Relaxed crystal structures

CaMn(PO4)2 (C2/m), relaxed in r2SCAN+U:
{"group": "C2/m", "cell": {"a": 7.771, "b": 5.142, "c": 6.946, "beta": 92.45}, "sites": [["Ca", "2a", 0, 0, 0], ["Mn", "2c", 0, 0, 0.5], ["P", "4i", 0.3637, 0, 0.7163], ["O", "4i", 0.2356, 0, 0.5435], ["O", "4i", 0.2932, 0, 0.9141], ["O", "8j", 0.0201, 0.2528, 0.3003]]}

MnOs2O6 (P42/mnm), relaxed in r2SCAN+U:
{"group": "P4_2/mnm", "cell": {"a": 4.588, "c": 9.31}, "sites": [["Mn", "2a", 0, 0, 0], ["Os", "4e", 0, 0, 0.3314], ["O", "4f", 0.3166, 0.3166, 0], ["O", "8j", 0.2965, 0.2965, 0.3234]]}

MnFe2O4 (R-3), relaxed in r2SCAN+U:
{"group": "R-3", "cell": {"a": 14.53, "c": 9.774}, "sites": [["Mn", "18f", 0.2139, 0.1888, 0.2487], ["Fe", "18f", 0.0224, 0.2157, 0.0844], ["Fe", "18f", 0.0204, 0.2126, 0.4168], ["O", "18f", 0.0821, 0.2063, 0.2496], ["O", "18f", 0.3368, 0.3399, 0.2493], ["O", "18f", 0.211, 0.1177, 0.4279], ["O", "18f", 0.2157, 0.1158, 0.0711]]}

CoMnSc2O6 (P31m), relaxed in r2SCAN+U:
{"group": "P31m", "cell": {"a": 5.801, "c": 11.156}, "sites": [["Sc", "1a", 0, 0, 0.271], ["Sc", "1a", 0, 0, 0.7645], ["Sc", "2b", "1/3", "2/3", 0.2221], ["Sc", "2b", "1/3", "2/3", 0.72], ["Mn", "3c", 0.3322, 0, -0.008], ["Co", "3c", 0.6645, 0, 0.4906], ["O", "3c", 0.3013, 0, 0.1616], ["O", "3c", 0.3655, 0, 0.8253], ["O", "3c", 0.6966, 0, 0.6587], ["O", "3c", 0.6353, 0, 0.3274], ["O", "1a", 0, 0, 0.9604], ["O", "1a", 0, 0, 0.4666], ["O", "2b", "1/3", "2/3", 0.0196], ["O", "2b", "1/3", "2/3", 0.5207]]}

Mn3Fe3Sc4Ga2O18 (Cm), relaxed in r2SCAN+U:
{"group": "Cm", "cell": {"a": 5.755, "b": 10.25, "c": 11.044, "beta": 90.13}, "sites": [["Mn", "2a", 0, 0, 0], ["Mn", "4b", 0.0204, 0.332, 0.0038], ["Fe", "2a", 0.3632, 0, 0.5009], ["Fe", "4b", 0.3572, 0.333, 0.5048], ["Sc", "4b", 0.1814, 0.1662, 0.7712], ["Sc", "4b", 0.1875, 0.166, 0.2641], ["Ga", "2a", 0.6627, 0, 0.742], ["Ga", "2a", 0.7022, 0, 0.2399], ["O", "2a", 0.0558, 0, 0.1662], ["O", "2a", 0.3185, 0, 0.674], ["O", "2a", 0.4071, 0, 0.3219], ["O", "2a", 0.6647, 0, 0.0585], ["O", "2a", 0.6961, 0, 0.5518], ["O", "2a", 0.958, 0, 0.8272], ["O", "4b", 0.0459, 0.3568, 0.8349], ["O", "4b", 0.173, 0.1631, 0.969], ["O", "4b", 0.1956, 0.1619, 0.4705], ["O", "4b", 0.3233, 0.3564, 0.3309], ["O", "4b", 0.3812, 0.3, 0.6696], ["O", "4b", 0.4821, 0.2052, 0.1637]]}

Mn3Fe3Sc4Cr2O18 (P31m), relaxed in r2SCAN+U:
{"group": "P31m", "cell": {"a": 5.72, "c": 11.487}, "sites": [["Cr", "1a", 0, 0, 0.27], ["Cr", "1a", 0, 0, 0.7763], ["Sc", "2b", "1/3", "2/3", 0.246], ["Sc", "2b", "1/3", "2/3", 0.7575], ["Mn", "3c", 0.3254, 0, 0.0173], ["Fe", "3c", 0.6698, 0, 0.514], ["O", "3c", 0.2987, 0, 0.183], ["O", "3c", 0.3424, 0, 0.8525], ["O", "3c", 0.6958, 0, 0.6897], ["O", "3c", 0.6605, 0, 0.344], ["O", "1a", 0, 0, 0.9996], ["O", "1a", 0, 0, 0.5056], ["O", "2b", "1/3", "2/3", 0.0423], ["O", "2b", "1/3", "2/3", 0.5348]]}

MnFeScRhO6 (P3m1), relaxed in r2SCAN+U:
{"group": "P3m1", "cell": {"a": 3.279, "c": 11.724}, "sites": [["Sc", "1a", 0, 0, 0], ["Rh", "1a", 0, 0, 0.4876], ["Mn", "1b", "1/3", "2/3", 0.2432], ["Fe", "1c", "2/3", "1/3", 0.7434], ["O", "1b", "1/3", "2/3", 0.0796], ["O", "1b", "1/3", "2/3", 0.4096], ["O", "1c", "2/3", "1/3", 0.5661], ["O", "1c", "2/3", "1/3", 0.9128], ["O", "1a", 0, 0, 0.2374], ["O", "1a", 0, 0, 0.7411]]}

MnFeSc2O6 (P31m), relaxed in r2SCAN:
{"group": "P31m", "cell": {"a": 5.783, "c": 11.357}, "sites": [["Sc", "1a", 0, 0, 0.27], ["Sc", "1a", 0, 0, 0.7737], ["Sc", "2b", "1/3", "2/3", 0.2239], ["Sc", "2b", "1/3", "2/3", 0.7316], ["Mn", "3c", 0.3325, 0, -0.0029], ["Fe", "3c", 0.6654, 0, 0.4955], ["O", "3c", 0.3009, 0, 0.1622], ["O", "3c", 0.3654, 0, 0.833], ["O", "3c", 0.6941, 0, 0.6672], ["O", "3c", 0.6371, 0, 0.3268], ["O", "1a", 0, 0, 0.9659], ["O", "1a", 0, 0, 0.4691], ["O", "2b", "1/3", "2/3", 0.022], ["O", "2b", "1/3", "2/3", 0.5178]]}
